Relaxed structures: KNbO3/LaAl0.25Lu0.75O3 on KNbO3(001)

Each layer is strained to the substrate's lattice, and an alloy is one ordered cell. In a superlattice, the layers' middles were held while the interfaces relaxed.

Bulk LaAl0.25Lu0.75O3, strained in its (001) plane, started from a⁻a⁻c⁺ tilts (LaAl0.25Lu0.75O3), relaxed in r2SCAN:
{"group": "P-1", "cell": {"a": 5.652, "b": 5.652, "c": 8.428, "alpha": 90.06, "beta": 90.46, "gamma": 90.0}, "sites": [["Al", "1a", 0, 0, 0], ["La", "2i", 0.0109, 0.4586, 0.2369], ["La", "2i", 0.4858, 0.9647, 0.2379], ["Lu", "1b", 0, 0, 0.5], ["Lu", "1e", 0.5, 0.5, 0], ["Lu", "1h", 0.5, 0.5, 0.5], ["O", "2i", 0.0988, 0.971, 0.7654], ["O", "2i", 0.188, 0.6893, 0.4339], ["O", "2i", 0.1969, 0.7302, 0.0464], ["O", "2i", 0.265, 0.1998, 0.0465], ["O", "2i", 0.3101, 0.1889, 0.432], ["O", "2i", 0.3998, 0.4685, 0.7518]]}

Bulk LaAl0.25Lu0.75O3, strained in its (001) plane, started from a⁻a⁻c⁻ tilts (LaAl0.25Lu0.75O3), relaxed in r2SCAN:
{"group": "P-1", "cell": {"a": 5.652, "b": 5.652, "c": 8.428, "alpha": 90.06, "beta": 90.46, "gamma": 90.0}, "sites": [["Al", "1a", 0, 0, 0], ["La", "2i", 0.0109, 0.4587, 0.2369], ["La", "2i", 0.4858, 0.9647, 0.2379], ["Lu", "1b", 0, 0, 0.5], ["Lu", "1e", 0.5, 0.5, 0], ["Lu", "1h", 0.5, 0.5, 0.5], ["O", "2i", 0.0986, 0.9711, 0.7654], ["O", "2i", 0.1879, 0.6893, 0.434], ["O", "2i", 0.1969, 0.7303, 0.0464], ["O", "2i", 0.265, 0.1999, 0.0465], ["O", "2i", 0.3102, 0.1888, 0.432], ["O", "2i", 0.3999, 0.4685, 0.7518]]}

A superlattice of the two layers (3 Al, 11 K, 13 La, 10 Lu, 11 Nb and 72 O atoms), relaxed in r2SCAN:
120
Lattice="5.652 0 0 0 5.652 0 0.2216 -0.0281 49.3681" pbc="T T T"
Nb 5.562 0.012 0.015
O 4.008 1.07 0.005
O 4.592 4.007 0.022
O 0.134 0.024 1.941
K 0.015 2.802 2.073
O 2.682 2.832 2.13
K 2.854 5.631 2.08
O 4.225 1.403 3.988
Nb 2.948 2.82 4
O 4.224 4.246 3.987
O 1.383 1.394 4.069
O 1.373 4.245 4.063
Nb 0.125 5.647 4.051
K 2.857 -0.002 6.024
O 5.623 -0.001 6.003
O 2.818 2.828 6.027
K 5.677 2.824 6.026
Nb 5.652 0 7.992
O 1.413 1.413 7.992
O 4.239 1.413 7.992
Nb 2.826 2.826 7.992
O 1.413 4.239 7.992
O 4.239 4.239 7.992
K 2.825 0 9.99
O 5.651 0 9.99
O 2.827 2.826 9.99
K 5.653 2.826 9.99
Nb 5.652 0 11.988
O 1.413 1.413 11.989
O 4.239 1.413 11.988
Nb 2.826 2.826 11.988
O 1.413 4.239 11.989
O 4.239 4.239 11.988
K 2.827 0 13.986
O 5.653 0 13.986
O 2.825 2.826 13.986
K 5.651 2.826 13.986
Nb 0.116 0.001 16.015
O 1.372 1.416 15.975
O 4.192 1.419 16.013
Nb 2.927 2.829 15.963
O 1.374 4.232 15.967
O 4.188 4.234 16.011
K 2.835 0.024 17.966
O 2.724 2.818 18.001
K 5.666 2.844 17.979
O 5.692 5.626 17.98
O 4.199 1.359 19.875
O 4.246 4.204 19.926
Nb 2.831 2.94 19.963
Nb 5.596 0.107 20.063
O 1.431 1.349 20.147
O 1.474 4.278 20.186
O 5.353 -0.001 21.942
O 3.032 2.671 21.888
K 5.688 2.909 22.122
La 2.738 0.166 22.166
O 1.344 1.384 23.839
O 1.607 4.542 23.757
Lu 2.886 2.839 24.063
Al 0.146 -0.011 24.224
O 4.291 1.163 24.368
O 4.582 4.204 24.451
La 5.67 2.643 26.045
La 2.969 5.502 26.03
O 0.591 0.132 26.098
O 2.345 3.028 26.157
O 3.964 1.072 27.692
O 4.691 3.872 27.748
Lu 5.713 0.007 28.308
Lu 2.906 2.837 28.289
O 1.162 1.741 28.86
O 1.814 4.571 28.885
O 3.476 2.643 30.419
La 2.814 0.199 30.509
La 0.145 3.057 30.504
O 5.166 5.486 30.535
O 1.195 1.514 32.122
O 1.58 4.512 32.121
Al 5.737 -0.011 32.513
Lu 2.911 2.815 32.513
O 4.243 1.118 32.905
O 4.628 4.116 32.904
O 0.659 0.151 34.491
La 5.692 2.579 34.51
La 3.008 5.439 34.518
O 2.362 2.991 34.605
O 4.014 1.053 36.153
O 4.704 3.881 36.17
Lu 5.771 -0.015 36.727
Lu 2.945 2.811 36.727
O 1.186 1.74 37.284
O 1.877 4.568 37.3
O 3.529 2.631 38.849
La 2.883 0.182 38.935
La 0.199 3.042 38.944
O 5.231 5.471 38.963
O 1.261 1.506 40.531
O 1.639 4.501 40.532
Al 5.791 -0.017 40.908
Lu 2.977 2.809 40.912
O 4.299 1.113 41.296
O 4.682 4.11 41.311
O 0.7 0.133 42.839
La 5.758 2.575 42.889
La 3.037 5.441 42.9
O 2.435 2.981 42.986
O 4.093 1.047 44.503
O 4.865 3.797 44.652
Lu 0.205 -0.022 45.033
Lu 3.017 2.812 45.083
O 2.035 4.64 45.492
O 1.274 1.727 45.62
La 2.955 0.209 47.221
O 3.533 2.646 47.202
La 5.852 3.023 47.225
O 5.34 5.484 47.211
O 1.734 4.481 48.821
O 1.337 1.499 48.864
Lu 3.02 2.841 49.358
